Relaxed surfaces of PtPdSi2 (P21/m)

Miller indices refer to the conventional cell with roughly a = 5.6 Å, b = 3.5 Å, c = 6.0 Å, beta = 90.3°. A slab's termination, or an adsorbate's site, needn't be the most stable one. Unless it was free, the lattice is the bulk crystal's, which may come from another functional.

A (011) slab (6 Pd, 6 Pt and 12 Si atoms), relaxed in r2SCAN:
24
Lattice="5.5815 0 0 0.0186 6.9912 0 0 0 22.4242" pbc="T T F"
Si 3.778 0.743 7.277
Si 4.627 4.223 7.281
Pd 2.798 5.604 8.139
Pt 5.554 2.159 8.175
Pt 5.521 6.301 8.309
Pd 2.828 2.808 8.417
Si 1.768 0.704 8.979
Si 0.992 4.233 9.058
Si 3.87 6.093 10.224
Si 4.558 2.607 10.277
Pt 5.564 0.564 11.14
Pd 2.832 4.05 11.167
Pd 2.768 1.131 11.257
Pt 0.036 4.617 11.284
Si 1.042 2.574 12.148
Si 1.749 6.08 12.2
Si 4.608 0.948 13.367
Si 3.832 4.477 13.445
Pd 2.772 2.373 14.007
Pt 0.098 5.871 14.115
Pt 0.046 3.023 14.249
Pd 2.821 6.568 14.286
Si 0.973 0.958 15.144
Si 1.822 4.438 15.148

A (011) slab with H added as an adsorbate (1 H, 6 Pd, 6 Pt and 12 Si atoms), relaxed in r2SCAN with the first 14 atoms held:
25
Lattice="5.5815 0 0 0.0186 6.9912 0 0 0 22.4242" pbc="T T F"
Si 3.778 0.743 6.027
Si 4.627 4.223 6.031
Pt 5.554 2.159 6.925
Pd 2.798 5.604 6.889
Pt 5.521 6.301 7.059
Pd 2.828 2.808 7.167
Si 1.768 0.704 7.729
Si 0.992 4.233 7.808
Si 4.558 2.607 9.027
Si 3.87 6.093 8.974
Pt 5.564 0.564 9.89
Pd 2.832 4.05 9.917
Pd 2.768 1.131 10.007
Pt 0.036 4.617 10.034
Si 1.042 2.575 10.874
Si 1.757 6.078 10.927
Si 4.593 0.964 12.138
Si 3.797 4.484 12.178
Pd 2.75 2.382 12.799
Pt 0.082 5.875 12.821
Pt 0.035 3.044 12.962
Pd 2.815 6.568 13.023
Si 0.974 0.95 13.872
Si 1.797 4.466 13.871
H 0.661 0.974 15.326

A (011) slab with CO added as an adsorbate (1 C, 1 O, 6 Pd, 6 Pt and 12 Si atoms), relaxed in r2SCAN with the first 14 atoms held:
26
Lattice="5.5815 0 0 0.0186 6.9912 0 0 0 22.4242" pbc="T T F"
Si 3.778 0.743 6.027
Si 4.627 4.223 6.031
Pt 5.554 2.159 6.925
Pd 2.798 5.604 6.889
Pt 5.521 6.301 7.059
Pd 2.828 2.808 7.167
Si 1.768 0.704 7.729
Si 0.992 4.233 7.808
Si 4.558 2.607 9.027
Si 3.87 6.093 8.974
Pt 5.564 0.564 9.89
Pd 2.832 4.05 9.917
Pd 2.768 1.131 10.007
Pt 0.036 4.617 10.034
Si 1.036 2.579 10.883
Si 1.769 6.072 10.919
Si 4.563 0.948 12.099
Si 3.787 4.457 12.195
Pd 2.751 2.364 12.785
Pt 0.067 5.854 12.82
Pt 0.022 3.022 12.995
Pd 2.822 6.535 13.031
Si 0.991 0.924 13.765
Si 1.776 4.444 13.901
C 0.499 0.87 15.525
O 0.243 0.837 16.641

A (011) slab with CO added as an adsorbate (1 C, 1 O, 6 Pd, 6 Pt and 12 Si atoms), relaxed in r2SCAN with the first 14 atoms held:
26
Lattice="5.5815 0 0 0.0186 6.9912 0 0 0 22.4242" pbc="T T F"
Si 3.778 0.743 6.027
Si 4.627 4.223 6.031
Pt 5.554 2.159 6.925
Pd 2.798 5.604 6.889
Pt 5.521 6.301 7.059
Pd 2.828 2.808 7.167
Si 1.768 0.704 7.729
Si 0.992 4.233 7.808
Si 4.558 2.607 9.027
Si 3.87 6.093 8.974
Pt 5.564 0.564 9.89
Pd 2.832 4.05 9.917
Pd 2.768 1.131 10.007
Pt 0.036 4.617 10.034
Si 1.036 2.568 10.891
Si 1.747 6.09 10.928
Si 4.677 0.886 12.149
Si 3.887 4.421 12.177
Pd 2.823 2.308 12.737
Pt 0.13 5.826 12.911
Pt 0.066 2.946 13.032
Pd 2.862 6.51 13.031
Si 1.866 4.357 13.735
Si 1.04 0.898 13.917
C 2.315 4.268 15.507
O 2.616 4.203 16.609

A (011) slab (6 Pd, 6 Pt and 12 Si atoms), relaxed in HSE06+D4 with the first 14 atoms held:
24
Lattice="5.5815 0 0 0.0186 6.9912 0 0 0 22.4242" pbc="T T F"
Si 3.778 0.743 6.027
Si 4.627 4.223 6.031
Pt 5.554 2.159 6.925
Pd 2.798 5.604 6.889
Pt 5.521 6.301 7.059
Pd 2.828 2.808 7.167
Si 1.768 0.704 7.729
Si 0.992 4.233 7.808
Si 4.558 2.607 9.027
Si 3.87 6.093 8.974
Pt 5.564 0.564 9.89
Pd 2.832 4.05 9.917
Pd 2.768 1.131 10.007
Pt 0.036 4.617 10.034
Si 1.038 2.573 10.824
Si 1.774 6.081 10.866
Si 4.567 1.017 12.043
Si 3.827 4.546 12.107
Pd 2.752 2.447 12.67
Pt 0.09 5.934 12.748
Pt 0.025 3.092 12.902
Pd 2.815 6.634 12.948
Si 0.958 1.022 13.732
Si 1.805 4.507 13.754

A (011) slab with H added as an adsorbate (1 H, 6 Pd, 6 Pt and 12 Si atoms), relaxed in HSE06+D4 with the first 14 atoms held:
25
Lattice="5.5815 0 0 0.0186 6.9912 0 0 0 22.4242" pbc="T T F"
Si 3.778 0.743 6.027
Si 4.627 4.223 6.031
Pt 5.554 2.159 6.925
Pd 2.798 5.604 6.889
Pt 5.521 6.301 7.059
Pd 2.828 2.808 7.167
Si 1.768 0.704 7.729
Si 0.992 4.233 7.808
Si 4.558 2.607 9.027
Si 3.87 6.093 8.974
Pt 5.564 0.564 9.89
Pd 2.832 4.05 9.917
Pd 2.768 1.131 10.007
Pt 0.036 4.617 10.034
Si 1.045 2.576 10.807
Si 1.769 6.085 10.859
Si 4.562 1.014 12.068
Si 3.803 4.536 12.1
Pd 2.739 2.437 12.716
Pt 0.077 5.927 12.723
Pt 0.025 3.092 12.868
Pd 2.809 6.616 12.947
Si 1.792 4.516 13.716
Si 0.964 1.001 13.758
H 0.643 1.034 15.211

A (011) slab with CO added as an adsorbate (1 C, 1 O, 6 Pd, 6 Pt and 12 Si atoms), relaxed in HSE06+D4 with the first 14 atoms held:
26
Lattice="5.5815 0 0 0.0186 6.9912 0 0 0 22.4242" pbc="T T F"
Si 3.778 0.743 6.027
Si 4.627 4.223 6.031
Pt 5.554 2.159 6.925
Pd 2.798 5.604 6.889
Pt 5.521 6.301 7.059
Pd 2.828 2.808 7.167
Si 1.768 0.704 7.729
Si 0.992 4.233 7.808
Si 4.558 2.607 9.027
Si 3.87 6.093 8.974
Pt 5.564 0.564 9.89
Pd 2.832 4.05 9.917
Pd 2.768 1.131 10.007
Pt 0.036 4.617 10.034
Si 1.039 2.581 10.815
Si 1.781 6.079 10.854
Si 4.533 0.994 12.031
Si 3.785 4.502 12.121
Pd 2.743 2.416 12.707
Pt 0.055 5.897 12.715
Pt 0.014 3.073 12.905
Pd 2.822 6.582 12.961
Si 0.99 0.969 13.624
Si 1.758 4.503 13.778
C 0.46 0.907 15.388
O 0.172 0.857 16.485
